Relaxed structures from a DFT study of the gas-phase silylation AlF3 + SiH4 → Al(SiH3)F2 + HF

They can include metastable forms and fragments. Learned potentials proposed many of the starting structures.

The reactants' complex (1 Al, 3 F, 4 H and 1 Si atoms, singlet), relaxed in ωB97X-D3(BJ):
9
pbc="F F F"
Al 0.218 1.394 -0.67
F 0.03 1.708 0.944
F 1.678 1.69 -1.37
F -1.133 1.331 -1.611
Si -0.195 -1.24 0.6
H 0.508 -0.451 -0.495
H -0.195 -2.607 0.036
H -1.556 -0.699 0.759
H 0.644 -1.126 1.807
